Relaxed structures from a DFT study of an adlayer of atomic P on Ni(111)

They can include metastable forms and reference structures, such as a clean host or a free molecule. Learned potentials proposed many of the starting structures, and made any amorphous part.

A slab (Ni64P, net moment 38.3 μB), relaxed in rev-vdW-DF2 with the first 32 atoms held:
65
Lattice="9.8909 0 0 -4.9455 8.5658 0 0 0 22.5" pbc="T T F"
Ni 0 0 6
Ni 2.473 0 6
Ni 4.946 0 6
Ni 7.418 0 6
Ni -1.236 2.141 6
Ni 1.236 2.141 6
Ni 3.709 2.141 6
Ni 6.182 2.141 6
Ni -2.473 4.283 6
Ni 0 4.283 6
Ni 2.473 4.283 6
Ni 4.946 4.283 6
Ni -3.709 6.424 6
Ni -1.236 6.424 6
Ni 1.236 6.424 6
Ni 3.709 6.424 6
Ni 0 1.428 8.019
Ni 2.473 1.428 8.019
Ni 4.946 1.428 8.019
Ni 7.418 1.428 8.019
Ni -1.236 3.569 8.019
Ni 1.236 3.569 8.019
Ni 3.709 3.569 8.019
Ni 6.182 3.569 8.019
Ni -2.473 5.71 8.019
Ni 0 5.71 8.019
Ni 2.473 5.71 8.019
Ni 4.946 5.71 8.019
Ni -3.709 7.852 8.019
Ni -1.236 7.852 8.019
Ni 1.236 7.852 8.019
Ni 3.709 7.852 8.019
Ni 1.239 0.711 10.03
Ni 3.717 0.711 10.031
Ni 6.191 0.713 10.034
Ni 8.656 0.713 10.035
Ni 0.001 2.853 10.034
Ni 2.477 2.851 10.031
Ni 4.953 2.855 10.034
Ni 7.422 2.853 10.027
Ni -1.232 4.988 10.034
Ni 1.238 4.991 10.032
Ni 3.716 4.992 10.032
Ni 6.185 4.989 10.034
Ni -2.468 7.13 10.031
Ni 0.005 7.134 10.03
Ni 2.477 7.138 10.032
Ni 4.95 7.135 10.031
Ni 1.255 2.134 12.03
Ni 3.705 2.136 12.031
Ni 0.02 4.285 12.035
Ni 2.48 4.28 12.027
Ni 4.94 4.286 12.037
Ni -3.707 6.431 12.031
Ni -1.224 6.431 12.03
Ni 1.244 6.42 12.028
Ni 3.715 6.42 12.027
Ni 2.48 8.547 12.036
Ni -4.93 8.552 12.031
Ni -2.465 8.561 12.028
Ni 0 8.551 12.03
Ni -1.182 2.11 12.083
Ni 6.141 2.108 12.081
Ni -2.464 4.334 12.082
P 7.421 2.853 13.618

A slab (Ni64P, net moment 38.5 μB), relaxed in rev-vdW-DF2 with the first 32 atoms held:
65
Lattice="9.8909 0 0 -4.9455 8.5658 0 0 0 22.5" pbc="T T F"
Ni 0 0 6
Ni 2.473 0 6
Ni 4.946 0 6
Ni 7.418 0 6
Ni -1.236 2.141 6
Ni 1.236 2.141 6
Ni 3.709 2.141 6
Ni 6.182 2.141 6
Ni -2.473 4.283 6
Ni 0 4.283 6
Ni 2.473 4.283 6
Ni 4.946 4.283 6
Ni -3.709 6.424 6
Ni -1.236 6.424 6
Ni 1.236 6.424 6
Ni 3.709 6.424 6
Ni 0 1.428 8.019
Ni 2.473 1.428 8.019
Ni 4.946 1.428 8.019
Ni 7.418 1.428 8.019
Ni -1.236 3.569 8.019
Ni 1.236 3.569 8.019
Ni 3.709 3.569 8.019
Ni 6.182 3.569 8.019
Ni -2.473 5.71 8.019
Ni 0 5.71 8.019
Ni 2.473 5.71 8.019
Ni 4.946 5.71 8.019
Ni -3.709 7.852 8.019
Ni -1.236 7.852 8.019
Ni 1.236 7.852 8.019
Ni 3.709 7.852 8.019
Ni 1.241 0.714 10.036
Ni 3.717 0.71 10.032
Ni 6.192 0.714 10.034
Ni 8.662 0.709 10.025
Ni 0.005 2.853 10.04
Ni 2.476 2.852 10.035
Ni 4.955 2.854 10.034
Ni 7.428 2.855 10.039
Ni -1.23 4.989 10.04
Ni 1.248 4.996 10.021
Ni 3.717 4.994 10.028
Ni 6.187 4.995 10.028
Ni -2.465 7.131 10.036
Ni 0.006 7.131 10.036
Ni 2.48 7.136 10.029
Ni 4.953 7.136 10.028
Ni 1.262 2.126 12.048
Ni 3.715 2.135 12.029
Ni 6.166 2.125 12.04
Ni 2.488 4.282 12.024
Ni 4.947 4.283 12.026
Ni -3.709 6.422 12.026
Ni -1.229 6.441 12.045
Ni 1.252 6.424 12.024
Ni 3.717 6.421 12.028
Ni -4.938 8.555 12.026
Ni -2.464 8.562 12.03
Ni 0.006 8.56 12.03
Ni 2.481 8.555 12.025
Ni 8.659 2.097 12.082
Ni 0.047 4.303 12.08
Ni 7.394 4.295 12.086
P -1.211 3.561 13.635

A slab (Ni64P4, net moment 32.7 μB), relaxed in rev-vdW-DF2 with the first 32 atoms held:
68
Lattice="9.8909 0 0 -4.9455 8.5658 0 0 0 22.5" pbc="T T F"
Ni 0 0 6
Ni 2.473 0 6
Ni 4.946 0 6
Ni 7.418 0 6
Ni -1.236 2.141 6
Ni 1.236 2.141 6
Ni 3.709 2.141 6
Ni 6.182 2.141 6
Ni -2.473 4.283 6
Ni 0 4.283 6
Ni 2.473 4.283 6
Ni 4.946 4.283 6
Ni -3.709 6.424 6
Ni -1.236 6.424 6
Ni 1.236 6.424 6
Ni 3.709 6.424 6
Ni 0 1.428 8.019
Ni 2.473 1.428 8.019
Ni 4.946 1.428 8.019
Ni 7.418 1.428 8.019
Ni -1.236 3.569 8.019
Ni 1.236 3.569 8.019
Ni 3.709 3.569 8.019
Ni 6.182 3.569 8.019
Ni -2.473 5.71 8.019
Ni 0 5.71 8.019
Ni 2.473 5.71 8.019
Ni 4.946 5.71 8.019
Ni -3.709 7.852 8.019
Ni -1.236 7.852 8.019
Ni 1.236 7.852 8.019
Ni 3.709 7.852 8.019
Ni 1.249 0.708 10.036
Ni 3.713 0.708 10.038
Ni 6.195 0.708 10.036
Ni 8.659 0.708 10.038
Ni 0.008 2.857 10.038
Ni 2.482 2.851 10.024
Ni 4.954 2.856 10.038
Ni 7.428 2.851 10.024
Ni -1.223 4.991 10.036
Ni 1.241 4.991 10.038
Ni 3.722 4.991 10.036
Ni 6.186 4.991 10.038
Ni -2.465 7.139 10.038
Ni 0.01 7.134 10.024
Ni 2.481 7.139 10.038
Ni 4.955 7.134 10.024
Ni 0.023 4.273 12.044
Ni 4.968 4.273 12.044
Ni -2.45 8.556 12.044
Ni 2.496 8.556 12.044
Ni 0.023 0.026 12.081
Ni 4.968 0.026 12.081
Ni -1.185 2.115 12.085
Ni 1.228 2.113 12.081
Ni 3.761 2.115 12.085
Ni 6.173 2.113 12.081
Ni -2.45 4.309 12.081
Ni 2.496 4.309 12.081
Ni -3.658 6.397 12.085
Ni -1.245 6.396 12.081
Ni 1.288 6.398 12.085
Ni 3.701 6.396 12.081
P 2.489 2.849 13.635
P 7.435 2.849 13.635
P 0.017 7.131 13.635
P 4.962 7.131 13.635

A slab (Ni64P4, net moment 33.2 μB), relaxed in rev-vdW-DF2 with the first 32 atoms held:
68
Lattice="9.8909 0 0 -4.9455 8.5658 0 0 0 22.5" pbc="T T F"
Ni 0 0 6
Ni 2.473 0 6
Ni 4.946 0 6
Ni 7.418 0 6
Ni -1.236 2.141 6
Ni 1.236 2.141 6
Ni 3.709 2.141 6
Ni 6.182 2.141 6
Ni -2.473 4.283 6
Ni 0 4.283 6
Ni 2.473 4.283 6
Ni 4.946 4.283 6
Ni -3.709 6.424 6
Ni -1.236 6.424 6
Ni 1.236 6.424 6
Ni 3.709 6.424 6
Ni 0 1.428 8.019
Ni 2.473 1.428 8.019
Ni 4.946 1.428 8.019
Ni 7.418 1.428 8.019
Ni -1.236 3.569 8.019
Ni 1.236 3.569 8.019
Ni 3.709 3.569 8.019
Ni 6.182 3.569 8.019
Ni -2.473 5.71 8.019
Ni 0 5.71 8.019
Ni 2.473 5.71 8.019
Ni 4.946 5.71 8.019
Ni -3.709 7.852 8.019
Ni -1.236 7.852 8.019
Ni 1.236 7.852 8.019
Ni 3.709 7.852 8.019
Ni 1.238 0.708 10.042
Ni 3.717 0.709 10.042
Ni 6.183 0.708 10.042
Ni 8.663 0.709 10.042
Ni 0.008 2.851 10.005
Ni 2.478 2.857 10.042
Ni 4.953 2.851 10.005
Ni 7.424 2.857 10.042
Ni -1.235 4.991 10.042
Ni 1.245 4.992 10.042
Ni 3.71 4.991 10.042
Ni 6.19 4.992 10.042
Ni -2.465 7.133 10.005
Ni 0.006 7.14 10.042
Ni 2.481 7.133 10.005
Ni 4.951 7.14 10.042
Ni 1.223 2.149 12.074
Ni 6.169 2.149 12.075
Ni -1.198 2.154 12.067
Ni 3.747 2.154 12.067
Ni 0.008 4.243 12.067
Ni 4.953 4.243 12.067
Ni -2.465 4.279 12.084
Ni 2.48 4.278 12.084
Ni -3.671 6.437 12.067
Ni -1.249 6.432 12.074
Ni 1.274 6.437 12.067
Ni 3.696 6.431 12.074
Ni -2.465 8.526 12.067
Ni 2.48 8.526 12.067
Ni -4.938 8.561 12.084
Ni 0.007 8.561 12.084
P 2.499 1.412 13.632
P 7.444 1.412 13.632
P 0.026 5.695 13.632
P 4.971 5.695 13.632

A slab (Ni64P4, net moment 33.2 μB), relaxed in rev-vdW-DF2 with the first 32 atoms held:
68
Lattice="9.8909 0 0 -4.9455 8.5658 0 0 0 22.5" pbc="T T F"
Ni 0 0 6
Ni 2.473 0 6
Ni 4.946 0 6
Ni 7.418 0 6
Ni -1.236 2.141 6
Ni 1.236 2.141 6
Ni 3.709 2.141 6
Ni 6.182 2.141 6
Ni -2.473 4.283 6
Ni 0 4.283 6
Ni 2.473 4.283 6
Ni 4.946 4.283 6
Ni -3.709 6.424 6
Ni -1.236 6.424 6
Ni 1.236 6.424 6
Ni 3.709 6.424 6
Ni 0 1.428 8.019
Ni 2.473 1.428 8.019
Ni 4.946 1.428 8.019
Ni 7.418 1.428 8.019
Ni -1.236 3.569 8.019
Ni 1.236 3.569 8.019
Ni 3.709 3.569 8.019
Ni 6.182 3.569 8.019
Ni -2.473 5.71 8.019
Ni 0 5.71 8.019
Ni 2.473 5.71 8.019
Ni 4.946 5.71 8.019
Ni -3.709 7.852 8.019
Ni -1.236 7.852 8.019
Ni 1.236 7.852 8.019
Ni 3.709 7.852 8.019
Ni 1.239 0.713 10.04
Ni 3.722 0.706 10.033
Ni 6.184 0.711 10.04
Ni 8.66 0.711 10.026
Ni 0.013 2.848 10.033
Ni 2.475 2.853 10.04
Ni 4.951 2.852 10.026
Ni 7.421 2.855 10.04
Ni -1.234 4.995 10.04
Ni 1.242 4.994 10.026
Ni 3.712 4.996 10.04
Ni 6.195 4.989 10.033
Ni -2.467 7.135 10.026
Ni 0.003 7.137 10.04
Ni 2.486 7.13 10.033
Ni 4.947 7.136 10.04
Ni 1.249 2.134 12.046
Ni -2.461 4.276 12.046
Ni 3.721 6.417 12.046
Ni 0.013 8.559 12.046
Ni 2.491 0.035 12.076
Ni 3.688 2.108 12.077
Ni 6.226 2.116 12.103
Ni -1.218 2.177 12.076
Ni -0.022 4.25 12.077
Ni 2.516 4.258 12.103
Ni 4.963 4.317 12.076
Ni -1.194 6.4 12.103
Ni 6.16 6.39 12.075
Ni 1.254 6.46 12.077
Ni -4.902 8.54 12.103
Ni 2.452 8.532 12.076
P 8.639 0.724 13.632
P 4.931 2.864 13.633
P 1.22 5.006 13.634
P -2.491 7.147 13.632

A slab (Ni64P4, net moment 33.1 μB), relaxed in rev-vdW-DF2 with the first 32 atoms held:
68
Lattice="9.8909 0 0 -4.9455 8.5658 0 0 0 22.5" pbc="T T F"
Ni 0 0 6
Ni 2.473 0 6
Ni 4.946 0 6
Ni 7.418 0 6
Ni -1.236 2.141 6
Ni 1.236 2.141 6
Ni 3.709 2.141 6
Ni 6.182 2.141 6
Ni -2.473 4.283 6
Ni 0 4.283 6
Ni 2.473 4.283 6
Ni 4.946 4.283 6
Ni -3.709 6.424 6
Ni -1.236 6.424 6
Ni 1.236 6.424 6
Ni 3.709 6.424 6
Ni 0 1.428 8.019
Ni 2.473 1.428 8.019
Ni 4.946 1.428 8.019
Ni 7.418 1.428 8.019
Ni -1.236 3.569 8.019
Ni 1.236 3.569 8.019
Ni 3.709 3.569 8.019
Ni 6.182 3.569 8.019
Ni -2.473 5.71 8.019
Ni 0 5.71 8.019
Ni 2.473 5.71 8.019
Ni 4.946 5.71 8.019
Ni -3.709 7.852 8.019
Ni -1.236 7.852 8.019
Ni 1.236 7.852 8.019
Ni 3.709 7.852 8.019
Ni 1.24 0.722 10.027
Ni 3.722 0.708 10.043
Ni 6.189 0.713 10.035
Ni 8.657 0.711 10.022
Ni 0.012 2.848 10.035
Ni 4.949 2.849 10.029
Ni 2.477 2.85 10.045
Ni 7.42 2.852 10.038
Ni -1.229 4.988 10.026
Ni 1.243 4.993 10.03
Ni 3.71 4.996 10.035
Ni 6.197 4.993 10.03
Ni -2.465 7.138 10.035
Ni 0.009 7.133 10.048
Ni 2.481 7.132 10.041
Ni 4.951 7.132 10.035
Ni 1.247 2.128 12.049
Ni -2.463 4.285 12.039
Ni -3.699 6.41 12.048
Ni 3.739 6.425 12.041
Ni 2.456 0.003 12.079
Ni 3.693 2.115 12.105
Ni 6.223 2.121 12.097
Ni -1.224 2.176 12.078
Ni -0.028 4.254 12.075
Ni 2.53 4.253 12.09
Ni 4.975 4.339 12.063
Ni -1.24 6.385 12.089
Ni 1.266 6.434 12.108
Ni -4.892 8.535 12.067
Ni 2.459 8.536 12.083
Ni 0.034 8.556 12.1
P 8.692 0.705 13.625
P 4.958 2.917 13.632
P 1.244 4.937 13.64
P -1.254 7.841 13.652

A slab (Ni64P6, net moment 30.8 μB), relaxed in rev-vdW-DF2 with the first 32 atoms held:
70
Lattice="9.8909 0 0 -4.9455 8.5658 0 0 0 22.5" pbc="T T F"
Ni 0 0 6
Ni 2.473 0 6
Ni 4.946 0 6
Ni 7.418 0 6
Ni -1.236 2.141 6
Ni 1.236 2.141 6
Ni 3.709 2.141 6
Ni 6.182 2.141 6
Ni -2.473 4.283 6
Ni 0 4.283 6
Ni 2.473 4.283 6
Ni 4.946 4.283 6
Ni -3.709 6.424 6
Ni -1.236 6.424 6
Ni 1.236 6.424 6
Ni 3.709 6.424 6
Ni 0 1.428 8.019
Ni 2.473 1.428 8.019
Ni 4.946 1.428 8.019
Ni 7.418 1.428 8.019
Ni -1.236 3.569 8.019
Ni 1.236 3.569 8.019
Ni 3.709 3.569 8.019
Ni 6.182 3.569 8.019
Ni -2.473 5.71 8.019
Ni 0 5.71 8.019
Ni 2.473 5.71 8.019
Ni 4.946 5.71 8.019
Ni -3.709 7.852 8.019
Ni -1.236 7.852 8.019
Ni 1.236 7.852 8.019
Ni 3.709 7.852 8.019
Ni 1.238 0.711 10.027
Ni 3.706 0.714 10.033
Ni 6.189 0.71 10.027
Ni 8.662 0.716 10.027
Ni 2.483 2.845 10.034
Ni 4.948 2.85 10.049
Ni 7.429 2.844 10.023
Ni 0.005 2.852 10.043
Ni -1.229 4.993 10.027
Ni 1.243 4.998 10.027
Ni 3.711 4.993 10.027
Ni 6.179 4.997 10.033
Ni -2.47 7.133 10.049
Ni 0.011 7.127 10.024
Ni 2.478 7.135 10.043
Ni 4.955 7.128 10.035
Ni 7.384 4.247 12.031
Ni -0.034 8.53 12.032
Ni 7.452 0.009 12.083
Ni 3.704 2.134 12.112
Ni 6.208 2.138 12.082
Ni 8.658 2.116 12.104
Ni 1.247 2.16 12.087
Ni 0.034 4.292 12.083
Ni 2.436 4.251 12.061
Ni 4.953 4.269 12.101
Ni -1.21 6.421 12.083
Ni 1.24 6.399 12.103
Ni 3.719 6.443 12.087
Ni 6.177 6.417 12.112
Ni 4.909 8.533 12.061
Ni -2.465 8.552 12.101
P 1.171 0.699 13.643
P 3.644 4.982 13.643
P 5.018 1.409 13.719
P -1.197 3.609 13.715
P -2.4 5.691 13.719
P 1.277 7.89 13.714

A slab (Ni64P6, net moment 31.2 μB), relaxed in rev-vdW-DF2 with the first 32 atoms held:
70
Lattice="9.8909 0 0 -4.9455 8.5658 0 0 0 22.5" pbc="T T F"
Ni 0 0 6
Ni 2.473 0 6
Ni 4.946 0 6
Ni 7.418 0 6
Ni -1.236 2.141 6
Ni 1.236 2.141 6
Ni 3.709 2.141 6
Ni 6.182 2.141 6
Ni -2.473 4.283 6
Ni 0 4.283 6
Ni 2.473 4.283 6
Ni 4.946 4.283 6
Ni -3.709 6.424 6
Ni -1.236 6.424 6
Ni 1.236 6.424 6
Ni 3.709 6.424 6
Ni 0 1.428 8.019
Ni 2.473 1.428 8.019
Ni 4.946 1.428 8.019
Ni 7.418 1.428 8.019
Ni -1.236 3.569 8.019
Ni 1.236 3.569 8.019
Ni 3.709 3.569 8.019
Ni 6.182 3.569 8.019
Ni -2.473 5.71 8.019
Ni 0 5.71 8.019
Ni 2.473 5.71 8.019
Ni 4.946 5.71 8.019
Ni -3.709 7.852 8.019
Ni -1.236 7.852 8.019
Ni 1.236 7.852 8.019
Ni 3.709 7.852 8.019
Ni 1.245 0.711 10.041
Ni 3.72 0.706 10.049
Ni 6.186 0.71 10.041
Ni 8.663 0.711 10.029
Ni 0.004 2.85 10.025
Ni 4.959 2.845 10.02
Ni 7.422 2.849 10.044
Ni -1.232 4.991 10.018
Ni 1.24 4.987 10.028
Ni 3.705 4.996 10.037
Ni 6.189 4.995 10.027
Ni -2.462 7.13 10.015
Ni 0.005 7.139 10.027
Ni 2.492 7.134 10.024
Ni 4.952 7.135 10.045
Ni 2.48 2.857 10.053
Ni 4.908 4.244 12.03
Ni 1.292 6.443 12.034
Ni 4.97 0.004 12.123
Ni 1.231 2.144 12.091
Ni 3.732 2.133 12.084
Ni 6.177 2.115 12.104
Ni -1.22 2.165 12.087
Ni -2.445 4.288 12.084
Ni -0.033 4.258 12.063
Ni 2.472 4.282 12.131
Ni -3.667 6.435 12.072
Ni -1.258 6.398 12.064
Ni 3.726 6.416 12.11
Ni -4.914 8.549 12.107
Ni -2.465 8.53 12.083
Ni 2.462 8.549 12.069
P 8.632 0.711 13.648
P 2.498 1.406 13.655
P 6.216 3.607 13.715
P 1.126 4.989 13.724
P 5.053 5.7 13.716
P -0.035 7.055 13.716

A slab (Ni64P6, net moment 31.4 μB), relaxed in rev-vdW-DF2 with the first 32 atoms held:
70
Lattice="9.8909 0 0 -4.9455 8.5658 0 0 0 22.5" pbc="T T F"
Ni 0 0 6
Ni 2.473 0 6
Ni 4.946 0 6
Ni 7.418 0 6
Ni -1.236 2.141 6
Ni 1.236 2.141 6
Ni 3.709 2.141 6
Ni 6.182 2.141 6
Ni -2.473 4.283 6
Ni 0 4.283 6
Ni 2.473 4.283 6
Ni 4.946 4.283 6
Ni -3.709 6.424 6
Ni -1.236 6.424 6
Ni 1.236 6.424 6
Ni 3.709 6.424 6
Ni 0 1.428 8.019
Ni 2.473 1.428 8.019
Ni 4.946 1.428 8.019
Ni 7.418 1.428 8.019
Ni -1.236 3.569 8.019
Ni 1.236 3.569 8.019
Ni 3.709 3.569 8.019
Ni 6.182 3.569 8.019
Ni -2.473 5.71 8.019
Ni 0 5.71 8.019
Ni 2.473 5.71 8.019
Ni 4.946 5.71 8.019
Ni -3.709 7.852 8.019
Ni -1.236 7.852 8.019
Ni 1.236 7.852 8.019
Ni 3.709 7.852 8.019
Ni 1.247 0.71 10.045
Ni 3.71 0.703 10.03
Ni 6.191 0.705 10.029
Ni 8.661 0.709 10.047
Ni 2.488 2.849 10.01
Ni 0.01 2.859 10.049
Ni 4.949 2.854 10.029
Ni 7.432 2.854 10.015
Ni -1.227 4.988 10.029
Ni 1.243 4.992 10.047
Ni 3.72 4.993 10.045
Ni 6.182 4.986 10.03
Ni -2.469 7.137 10.029
Ni 0.014 7.137 10.015
Ni 2.483 7.142 10.049
Ni 4.961 7.132 10.01
Ni 6.24 2.162 12.036
Ni -1.178 6.445 12.036
Ni 2.485 0.002 12.127
Ni -1.219 2.142 12.095
Ni 3.681 2.113 12.065
Ni 1.277 2.155 12.069
Ni 2.478 4.249 12.077
Ni 0.019 4.28 12.136
Ni 4.957 4.285 12.126
Ni 7.406 4.27 12.068
Ni 1.254 6.425 12.095
Ni 3.75 6.438 12.069
Ni 6.154 6.396 12.065
Ni 4.951 8.532 12.077
Ni -0.012 8.553 12.068
Ni 2.492 8.563 12.136
P 0.074 1.411 13.649
P 2.547 5.693 13.649
P 6.106 0.713 13.726
P 4.907 2.769 13.714
P -1.312 4.997 13.726
P -2.511 7.051 13.715

A slab (Ni64P6, net moment 31 μB), relaxed in rev-vdW-DF2 with the first 32 atoms held:
70
Lattice="9.8909 0 0 -4.9455 8.5658 0 0 0 22.5" pbc="T T F"
Ni 0 0 6
Ni 2.473 0 6
Ni 4.946 0 6
Ni 7.418 0 6
Ni -1.236 2.141 6
Ni 1.236 2.141 6
Ni 3.709 2.141 6
Ni 6.182 2.141 6
Ni -2.473 4.283 6
Ni 0 4.283 6
Ni 2.473 4.283 6
Ni 4.946 4.283 6
Ni -3.709 6.424 6
Ni -1.236 6.424 6
Ni 1.236 6.424 6
Ni 3.709 6.424 6
Ni 0 1.428 8.019
Ni 2.473 1.428 8.019
Ni 4.946 1.428 8.019
Ni 7.418 1.428 8.019
Ni -1.236 3.569 8.019
Ni 1.236 3.569 8.019
Ni 3.709 3.569 8.019
Ni 6.182 3.569 8.019
Ni -2.473 5.71 8.019
Ni 0 5.71 8.019
Ni 2.473 5.71 8.019
Ni 4.946 5.71 8.019
Ni -3.709 7.852 8.019
Ni -1.236 7.852 8.019
Ni 1.236 7.852 8.019
Ni 3.709 7.852 8.019
Ni 1.235 0.714 10.025
Ni 3.717 0.71 10.04
Ni 6.19 0.712 10.044
Ni 8.662 0.715 10.033
Ni 4.957 2.842 10.04
Ni 0.002 2.852 10.041
Ni 2.485 2.853 10.02
Ni -1.227 4.99 10.013
Ni 1.241 4.998 10.028
Ni 3.716 4.995 10.031
Ni 6.194 4.994 10.035
Ni -2.464 7.137 10.034
Ni 0.009 7.135 10.042
Ni 2.483 7.129 10.027
Ni 4.955 7.126 10.037
Ni 7.416 2.849 10.051
Ni 3.703 2.142 12.034
Ni 2.531 8.523 12.048
Ni 2.446 0.026 12.073
Ni -1.225 2.139 12.109
Ni 1.274 2.156 12.07
Ni -2.419 4.292 12.063
Ni -0.018 4.275 12.085
Ni 2.503 4.25 12.07
Ni 4.925 4.253 12.054
Ni -3.67 6.437 12.112
Ni -1.224 6.381 12.058
Ni 1.27 6.447 12.104
Ni 3.72 6.419 12.087
Ni -0.023 8.55 12.134
Ni 4.958 8.541 12.079
Ni 6.183 2.131 12.202
P 1.257 4.964 13.648
P 6.3 0.546 13.708
P 0.074 1.399 13.656
P 4.98 5.727 13.726
P -1.377 7.763 13.673
P 6.282 3.722 13.757

A slab (Ni64P8, net moment 30.5 μB), relaxed in rev-vdW-DF2 with the first 32 atoms held:
72
Lattice="9.8909 0 0 -4.9455 8.5658 0 0 0 22.5" pbc="T T F"
Ni 0 0 6
Ni 2.473 0 6
Ni 4.946 0 6
Ni 7.418 0 6
Ni -1.236 2.141 6
Ni 1.236 2.141 6
Ni 3.709 2.141 6
Ni 6.182 2.141 6
Ni -2.473 4.283 6
Ni 0 4.283 6
Ni 2.473 4.283 6
Ni 4.946 4.283 6
Ni -3.709 6.424 6
Ni -1.236 6.424 6
Ni 1.236 6.424 6
Ni 3.709 6.424 6
Ni 0 1.428 8.019
Ni 2.473 1.428 8.019
Ni 4.946 1.428 8.019
Ni 7.418 1.428 8.019
Ni -1.236 3.569 8.019
Ni 1.236 3.569 8.019
Ni 3.709 3.569 8.019
Ni 6.182 3.569 8.019
Ni -2.473 5.71 8.019
Ni 0 5.71 8.019
Ni 2.473 5.71 8.019
Ni 4.946 5.71 8.019
Ni -3.709 7.852 8.019
Ni -1.236 7.852 8.019
Ni 1.236 7.852 8.019
Ni 3.709 7.852 8.019
Ni 1.24 0.715 10.027
Ni 3.724 0.71 10.007
Ni 8.661 0.699 10.04
Ni 4.959 2.847 10.03
Ni 0.015 2.858 10.038
Ni 2.477 2.852 10.023
Ni 7.428 2.856 10.025
Ni 1.247 4.981 10.019
Ni 3.724 4.994 10.038
Ni 6.186 4.993 10.037
Ni -2.463 7.123 10.027
Ni 0.001 7.138 10.026
Ni 2.485 7.142 10.027
Ni 4.952 7.137 10.048
Ni 6.197 0.703 10.057
Ni -1.223 4.997 10.066
Ni 2.529 0.016 12.004
Ni -1.218 2.137 12.035
Ni 3.683 2.113 12.048
Ni 1.243 6.417 12.004
Ni 4.935 0.022 12.091
Ni 6.226 2.12 12.093
Ni 1.265 2.164 12.098
Ni 2.513 4.248 12.066
Ni 4.959 4.249 12.133
Ni 7.406 4.288 12.075
Ni -3.696 6.412 12.118
Ni -1.21 6.433 12.132
Ni 3.693 6.416 12.079
Ni -4.914 8.538 12.135
Ni 0.013 4.285 12.181
Ni 2.482 8.543 12.201
P 4.911 2.698 13.678
P -1.328 3.519 13.723
P 1.38 5.051 13.707
P 4.89 5.718 13.721
P 1.12 7.736 13.722
P 1.369 0.753 13.784
P 8.694 0.823 13.8
P -2.48 7.217 13.766

A slab (Ni64P8, net moment 30.6 μB), relaxed in rev-vdW-DF2 with the first 32 atoms held:
72
Lattice="9.8909 0 0 -4.9455 8.5658 0 0 0 22.5" pbc="T T F"
Ni 0 0 6
Ni 2.473 0 6
Ni 4.946 0 6
Ni 7.418 0 6
Ni -1.236 2.141 6
Ni 1.236 2.141 6
Ni 3.709 2.141 6
Ni 6.182 2.141 6
Ni -2.473 4.283 6
Ni 0 4.283 6
Ni 2.473 4.283 6
Ni 4.946 4.283 6
Ni -3.709 6.424 6
Ni -1.236 6.424 6
Ni 1.236 6.424 6
Ni 3.709 6.424 6
Ni 0 1.428 8.019
Ni 2.473 1.428 8.019
Ni 4.946 1.428 8.019
Ni 7.418 1.428 8.019
Ni -1.236 3.569 8.019
Ni 1.236 3.569 8.019
Ni 3.709 3.569 8.019
Ni 6.182 3.569 8.019
Ni -2.473 5.71 8.019
Ni 0 5.71 8.019
Ni 2.473 5.71 8.019
Ni 4.946 5.71 8.019
Ni -3.709 7.852 8.019
Ni -1.236 7.852 8.019
Ni 1.236 7.852 8.019
Ni 3.709 7.852 8.019
Ni 1.242 0.705 10.042
Ni 3.715 0.709 10.041
Ni 6.193 0.7 10.047
Ni 8.661 0.707 10.048
Ni 2.484 2.845 10.028
Ni 0.004 2.851 10.026
Ni 4.963 2.852 10.022
Ni 7.432 2.852 10.04
Ni -1.227 4.994 10.042
Ni 1.255 4.984 10.005
Ni 3.713 4.999 10.049
Ni 6.19 4.993 10.012
Ni -2.461 7.139 10.036
Ni -0.006 7.138 10.022
Ni 2.491 7.137 10.041
Ni 4.943 7.13 10.04
Ni 1.196 6.385 11.976
Ni 6.199 6.37 12.025
Ni 3.757 2.148 12.096
Ni 6.237 2.115 12.075
Ni -1.206 2.162 12.126
Ni 1.231 2.162 12.051
Ni 2.477 4.235 12.083
Ni 0.045 4.292 12.067
Ni 4.974 4.306 12.059
Ni 7.412 4.288 12.09
Ni -1.216 6.409 12.115
Ni -4.9 8.564 12.102
Ni -0.007 8.56 12.08
Ni 2.49 0.013 12.159
Ni 3.7 6.38 12.222
Ni 2.478 8.545 12.173
P 2.443 1.57 13.707
P 5.069 2.915 13.671
P -1.186 3.687 13.69
P 2.265 5.619 13.745
P 1.157 7.734 13.741
P 8.692 0.733 13.797
P -2.489 7.081 13.769
P 5.047 7.12 13.824
